Relaxed point defects in AgTaF6 (P42/mcm)

Each is one defect in a periodic cell, named by the atoms that it adds and removes. Nearby atoms may have rearranged, and its site needn't be the most stable one. Unless it was free, the lattice is the bulk crystal's, which may come from another functional.

One Ag vacancy (Ag7F48Ta8), relaxed in r2SCAN:
63
Lattice="-10.0181 0 0 0 -10.0181 0 15.0271 15.0271 9.3737" pbc="T T T"
Ta -2.474 -7.544 0.015
F -6.137 -6.137 0.039
F -3.881 -3.881 0.039
Ta -7.544 -2.474 0.015
F -3.466 -6.552 1.328
F 1.519 -6.579 1.295
F -6.552 -3.466 1.328
F -1.519 -3.439 1.295
F 1.55 -1.55 1.34
F -3.439 -1.519 1.295
F -6.579 1.519 1.295
F -1.55 1.55 1.34
Ag -5.009 -5.009 2.343
Ag 0 -5.009 2.343
Ag -5.009 0 2.343
F -1.55 -1.55 3.347
F 1.55 1.55 3.347
F -3.466 -3.466 3.359
F 1.519 -3.439 3.391
F 3.439 -1.519 3.391
F -3.439 1.519 3.391
F -1.519 3.439 3.391
F 3.466 3.466 3.359
F 6.137 3.881 4.648
F 3.881 6.137 4.648
Ta -2.474 -2.474 4.672
F 6.164 -1.144 4.706
F 3.854 1.144 4.706
Ta 2.474 2.474 4.672
Ta 7.497 2.521 4.73
F 1.144 3.854 4.706
F -1.144 6.164 4.706
Ta 2.521 7.497 4.73
F 1.201 -1.201 4.987
F -1.201 1.201 4.987
F 1.52 1.52 6.021
F 3.452 3.452 6.033
F 6.566 6.566 6.033
F 8.498 8.498 6.021
F 6.42 1.641 6.051
F 8.377 3.598 6.051
F 1.641 6.42 6.051
F 3.598 8.377 6.051
Ag 5.009 5.009 6.91
Ag 10.018 5.009 7.03
Ag 5.009 10.018 7.03
Ag 10.018 10.018 7.151
F 11.429 3.368 8.01
F 6.529 3.489 8.04
F 3.489 6.529 8.04
F 8.607 6.651 8.01
F 11.575 8.461 8.027
F 6.651 8.607 8.01
F 3.368 11.429 8.01
F 8.461 11.575 8.027
F 6.21 6.21 9.074
F 13.826 13.826 9.074
Ta 7.53 7.53 9.331
Ta 12.506 12.506 9.331
F 11.173 6.153 9.354
F 13.883 8.863 9.354
F 6.153 11.173 9.354
F 8.863 13.883 9.354
